Relaxed structures: Im-3m V(100) on Pm-3m ZrRh3(100)

9 cells of V(100) on 5 of ZrRh3(100), with [010] along [012]; the film is strained by −1.9% and −1.9% in the plane and +2.0% along its normal. The learned potential PET-MAD placed the film on the substrate, for up to three pairs of terminations. DFT then relaxed up to 6 Å on each side of the interface, with the rest of the substrate held and the rest of the film rigid, and the same atoms of each slab alone.

The interface (Rh45V72Zr15), relaxed in r2SCAN+rVV10:
132
Lattice="3.9219 7.8438 0 -7.8438 3.9219 0 0 0 35.84" pbc="T T F"
Rh -1.961 1.96 6.893
Rh -5.883 5.882 6.893
Rh -1.961 5.882 6.893
Rh 1.961 5.882 6.893
Rh -1.961 9.804 6.893
Zr -7.843 3.921 6.966
Zr -3.921 3.921 6.966
Zr 0.001 3.921 6.966
Zr -3.921 7.843 6.966
Zr 0.001 7.843 6.966
Rh -0.001 1.96 8.809
Rh -5.884 3.922 8.81
Rh -1.962 3.921 8.81
Rh 1.96 3.922 8.81
Rh -3.923 5.882 8.809
Rh -0.001 5.882 8.809
Rh -1.962 7.843 8.81
Rh 1.96 7.843 8.81
Rh -3.923 9.804 8.809
Rh -0.001 9.804 8.809
Zr -0.002 0.001 10.795
Rh -1.961 1.961 10.776
Zr -3.924 3.923 10.795
Zr -0.002 3.923 10.795
Rh -5.883 5.883 10.776
Rh -1.961 5.883 10.776
Rh 1.961 5.883 10.776
Zr -3.924 7.845 10.795
Zr -0.002 7.845 10.795
Rh -1.961 9.805 10.776
Rh 0 1.926 12.729
Rh -5.948 3.913 12.722
Rh -3.923 5.923 12.729
Rh -5.824 7.854 12.724
Rh -1.963 3.925 12.778
Rh 0.033 5.891 12.751
Rh 1.961 7.787 12.751
Rh -1.965 7.9 12.752
Rh -3.925 9.804 12.783
Rh -0.037 9.799 12.752
Rh -1.976 1.873 14.527
Rh -1.943 5.973 14.538
Zr 0.2 3.842 14.557
Zr -4.13 4.01 14.552
Rh -5.888 5.884 14.698
Zr -0.004 7.848 14.722
Rh 1.948 5.842 14.8
Zr 3.833 7.794 14.786
Zr -3.839 7.893 14.79
Rh -1.957 9.849 14.798
Rh -1.977 3.916 15.981
Rh -1.256 1.77 17.045
Rh -6.491 4.593 17.039
Rh -2.706 6.073 17.045
Rh -5.315 7.191 17.036
Rh -3.941 9.81 17.019
Rh -4.13 3.085 17.114
Rh 0.161 4.78 17.111
Rh 1.382 7.193 17.085
Rh -1.417 8.501 17.083
V 0.613 2.642 18.426
V -1.983 3.926 18.449
V -4.578 5.216 18.43
V -0.69 6.57 18.478
V 3.293 7.82 18.526
V -3.332 7.877 18.521
V 0.648 9.129 18.475
V 1.987 5.249 18.551
V -2.028 10.449 18.55
V -1.316 1.957 20.015
V -3.945 3.264 20.034
V -6.546 4.59 20.028
V -0.021 4.592 20.032
V -2.65 5.9 20.015
V -5.263 7.189 20.026
V 1.289 7.205 20.055
V -1.331 8.494 20.054
V -3.943 9.81 20.057
V 0.624 2.625 21.492
V -1.983 3.928 21.474
V -4.59 5.233 21.492
V 1.93 5.236 21.537
V -0.684 6.538 21.511
V -3.293 7.842 21.532
V 3.25 7.859 21.532
V 0.641 9.162 21.511
V -1.973 10.465 21.537
V -1.33 1.975 23.023
V -3.936 3.278 23.023
V -6.554 4.588 23.034
V -0.03 4.58 23.023
V -2.636 5.883 23.022
V -5.255 7.192 23.034
V 1.282 7.202 23.045
V -1.326 8.501 23.046
V -3.944 9.812 23.07
V 0.631 2.622 24.532
V -1.983 3.929 24.532
V -4.598 5.237 24.532
V 1.939 5.236 24.532
V -0.676 6.544 24.532
V -3.291 7.851 24.532
V 3.246 7.851 24.532
V 0.631 9.159 24.532
V -1.983 10.466 24.532
V -1.33 1.966 26.082
V -3.945 3.273 26.082
V -6.56 4.581 26.082
V -0.023 4.581 26.082
V -2.638 5.888 26.082
V -5.252 7.195 26.082
V 1.284 7.195 26.082
V -1.33 8.503 26.082
V -3.945 9.81 26.082
V 0.63 2.616 27.599
V -1.984 3.923 27.599
V -4.599 5.23 27.599
V 1.938 5.23 27.599
V -0.677 6.538 27.599
V -3.292 7.845 27.599
V 3.245 7.845 27.599
V 0.63 9.152 27.599
V -1.984 10.46 27.599
V -1.334 1.957 28.979
V -3.948 3.264 28.979
V -6.563 4.572 28.979
V -0.026 4.572 28.979
V -2.641 5.879 28.979
V -5.256 7.186 28.979
V 1.281 7.186 28.979
V -1.334 8.494 28.979
V -3.948 9.801 28.979

The strained slab of Im-3m V(100) alone (V72), relaxed in r2SCAN+rVV10:
72
Lattice="3.9219 7.8438 0 -7.8438 3.9219 0 0 0 24" pbc="T T F"
V 0.623 2.62 6.841
V -1.992 3.927 6.841
V -4.607 5.234 6.841
V 1.93 5.234 6.841
V -0.685 6.542 6.841
V -3.299 7.849 6.841
V 3.237 7.849 6.841
V 0.623 9.156 6.841
V -1.992 10.464 6.841
V -1.336 1.971 8.198
V -3.951 3.278 8.198
V -6.565 4.586 8.198
V -0.029 4.586 8.198
V -2.643 5.893 8.198
V -5.258 7.2 8.198
V 1.279 7.2 8.198
V -1.336 8.508 8.198
V -3.951 9.815 8.198
V 0.626 2.626 9.695
V -1.989 3.933 9.695
V -4.603 5.241 9.695
V 1.933 5.241 9.695
V -0.681 6.548 9.695
V -3.296 7.855 9.695
V 3.241 7.855 9.695
V 0.626 9.163 9.695
V -1.989 10.47 9.695
V -1.334 1.975 11.259
V -3.949 3.282 11.259
V -6.563 4.589 11.259
V -0.027 4.589 11.259
V -2.641 5.897 11.259
V -5.256 7.204 11.259
V 1.28 7.204 11.259
V -1.334 8.511 11.259
V -3.949 9.819 11.259
V 0.628 2.63 12.736
V -1.987 3.937 12.736
V -4.602 5.244 12.736
V 1.935 5.244 12.736
V -0.68 6.551 12.736
V -3.294 7.859 12.736
V 3.242 7.859 12.736
V 0.628 9.166 12.736
V -1.987 10.473 12.736
V -1.334 1.974 14.287
V -3.949 3.281 14.287
V -6.563 4.588 14.287
V -0.027 4.588 14.287
V -2.641 5.896 14.287
V -5.256 7.203 14.287
V 1.281 7.203 14.287
V -1.334 8.51 14.287
V -3.949 9.818 14.287
V 0.627 2.623 15.803
V -1.988 3.931 15.803
V -4.603 5.238 15.803
V 1.934 5.238 15.803
V -0.681 6.545 15.803
V -3.295 7.853 15.803
V 3.241 7.853 15.803
V 0.627 9.16 15.803
V -1.988 10.467 15.803
V -1.337 1.965 17.183
V -3.952 3.272 17.183
V -6.567 4.58 17.183
V -0.03 4.58 17.183
V -2.645 5.887 17.183
V -5.259 7.194 17.183
V 1.277 7.194 17.183
V -1.337 8.501 17.183
V -3.952 9.809 17.183
